Relaxed surfaces of KNaGd4Ca2Ti2Al2O16 (Cmm2)

Miller indices refer to the conventional cell with roughly a = 7.4 Å, b = 7.4 Å, c = 25.3 Å. A slab's termination, or an adsorbate's site, needn't be the most stable one. Unless it was free, the lattice is the bulk crystal's, which may come from another functional.

A (001) slab (4 Al, 4 Ca, 8 Gd, 2 K, 2 Na, 32 O and 4 Ti atoms), relaxed in r2SCAN with the first 32 atoms held:
56
Lattice="5.2462 0 0 0.0036 5.2462 0 0 0 38.3511" pbc="T T F"
O 4.13 1.117 12.346
O 1.12 4.129 12.346
O 1.472 1.471 14.091
O 3.777 3.775 14.091
Gd 3.883 1.364 14.556
Gd 1.367 3.882 14.556
O 0 0 15.951
O 2.623 0 16.102
O 0.002 2.623 16.102
Al 1.304 1.303 16.321
O 2.625 2.623 16.273
Al 3.946 3.943 16.321
Ca 3.959 1.288 17.983
Ca 1.291 3.958 17.983
O 1.198 1.197 18.152
O 4.052 4.049 18.152
O 3.82 1.427 20.222
O 1.43 3.819 20.222
Ca 1.336 1.335 20.385
Ca 3.914 3.911 20.385
Al 3.927 1.32 22.049
Al 1.323 3.926 22.049
O 0 0 22.102
O 2.623 0 22.276
O 0.002 2.623 22.276
O 2.625 2.623 22.429
Gd 1.259 1.258 23.818
Gd 3.991 3.988 23.818
O 4.1 1.147 24.288
O 1.15 4.099 24.288
O 1.519 1.518 26.032
O 3.731 3.729 26.032
K 1.254 1.254 7.68
K 3.995 3.993 7.68
O 3.848 1.4 8.049
O 1.401 3.848 8.049
Ti 3.91 1.337 9.799
Ti 1.339 3.91 9.799
O 0 0 10.084
O 2.623 0 10.292
O 0.002 2.623 10.292
O 2.625 2.623 10.458
Gd 1.236 1.235 11.857
Gd 4.014 4.012 11.857
Gd 3.856 1.391 26.522
Gd 1.394 3.855 26.522
O 0 0 27.91
O 2.623 0 28.088
O 0.002 2.623 28.088
O 2.625 2.623 28.334
Ti 1.286 1.284 28.589
Ti 3.964 3.961 28.589
O 1.188 1.186 30.326
O 4.062 4.059 30.326
Na 3.941 1.306 30.408
Na 1.31 3.938 30.408

A (110) slab (8 Al, 8 Ca, 16 Gd, 4 K, 4 Na, 64 O and 8 Ti atoms), relaxed in r2SCAN with the first 48 atoms held:
112
Lattice="5.2462 0 0 0 25.1172 0 0 0 26.0523" pbc="T T F"
O 4.1 5.104 11.55
O 4.13 18.279 11.52
O 1.181 11.139 11.584
Gd 1.235 17.786 11.638
O 1.198 24.085 11.6
Ca 1.336 1.2 11.738
Al 3.927 2.865 11.723
Gd 1.259 4.634 11.661
Ti 1.284 9.392 11.686
Na 3.918 11.387 11.732
K 1.248 13.713 11.651
Ti 3.91 15.723 11.74
Al 1.304 22.254 11.706
Ca 3.959 23.916 11.691
O 3.82 1.038 11.83
Gd 3.856 7.334 11.794
O 3.847 13.972 11.803
Gd 3.883 20.489 11.767
O 1.519 6.847 11.921
O 1.472 20.024 11.874
O 0.002 3.091 13.026
O 2.625 3.244 13.026
O 0.002 8.894 13.026
O 2.625 9.148 13.026
O 0.002 16.221 13.026
O 2.625 16.384 13.026
O 0.002 22.034 13.026
O 2.625 22.205 13.026
O 3.731 6.847 14.132
O 1.43 1.038 14.222
O 1.402 13.972 14.249
O 3.777 20.024 14.178
Ca 3.914 1.2 14.314
Al 1.323 2.865 14.329
Gd 1.394 7.334 14.258
Na 1.332 11.387 14.32
Ti 1.34 15.723 14.312
Gd 1.367 20.489 14.285
Al 3.946 22.254 14.346
Gd 3.991 4.634 14.391
Ti 3.966 9.392 14.366
K 4.001 13.713 14.402
Gd 4.014 17.786 14.415
Ca 1.291 23.916 14.361
O 1.15 5.104 14.502
O 4.068 11.139 14.469
O 1.12 18.279 14.532
O 4.052 24.085 14.452
O 2.467 8.897 7.926
O 5.115 16.316 7.9
O 2.993 3.047 8.066
O 0.401 22.104 8.05
K 3.916 13.708 8.37
O 1.302 13.991 8.861
Ti 1.135 15.733 9.039
O 3.753 20.209 8.987
O 1.269 1.083 9.093
Ca 4.016 1.157 9.091
Al 1.563 2.864 9.138
Ti 3.779 9.34 9.08
O 3.996 11.082 9.115
Gd 1.405 20.51 9.136
Al 4.193 22.173 9.13
Ca 1.382 23.95 9.141
Gd 3.996 4.641 9.213
O 1.182 4.963 9.193
Gd 1.537 7.272 9.162
Na 1.236 11.444 9.156
Gd 4.111 17.893 9.207
O 3.912 23.987 9.19
O 3.721 6.855 9.315
O 1.11 18.315 9.405
O 0.138 8.792 10.192
O 2.732 16.236 10.162
O 5.205 2.954 10.293
O 2.6 22.067 10.33
O 2.719 8.968 10.528
O 0.088 16.005 10.51
O 5.235 21.857 10.547
O 2.58 3.099 10.571
O 5.201 2.89 15.486
O 2.699 16.235 15.546
O 2.601 22.031 15.497
O 0.047 8.68 15.567
O 2.694 8.929 15.731
O 5.202 21.945 15.749
O 0.105 16.068 15.814
O 2.573 3.124 15.854
O 4.141 5.109 16.689
Gd 1.269 17.863 16.805
O 4.136 18.212 16.767
O 3.739 1.027 16.941
Ca 1.375 1.143 16.939
Al 4.141 2.755 16.888
Gd 1.171 4.699 16.89
Gd 3.834 7.307 16.867
O 1.364 20.173 16.939
Gd 3.906 20.469 16.898
Al 1.545 22.175 16.916
Ca 4.002 23.902 16.902
O 1.178 23.973 16.886
O 1.59 6.992 17.115
Ti 1.047 9.138 17.079
O 1.335 10.873 17.098
Na 3.776 11.064 17.051
Ti 3.698 15.866 17.058
O 3.829 14.133 17.235
K 1.219 13.686 17.54
O 0.255 3.026 18.005
O 2.999 22.097 18.01
O 4.836 8.865 18.105
O 2.363 16.416 18.136
